Relaxed structures: bilayer Mn2Ga2S5

The layers stand free in vacuum.

One layer alone (2 Ga, 2 Mn and 5 S atoms), relaxed in r2SCAN+rVV10:
9
Lattice="3.6804 0 0 -1.8402 3.1873 0 0 0 43.2" pbc="T T F"
S 0 2.125 23.178
Ga 1.84 1.062 24.175
S 1.84 1.062 26.364
Mn 0 2.125 27.711
S 0 0 29.227
Mn 1.84 1.062 30.743
S 0 2.125 32.09
Ga 0 2.125 34.279
S 1.84 1.062 35.277
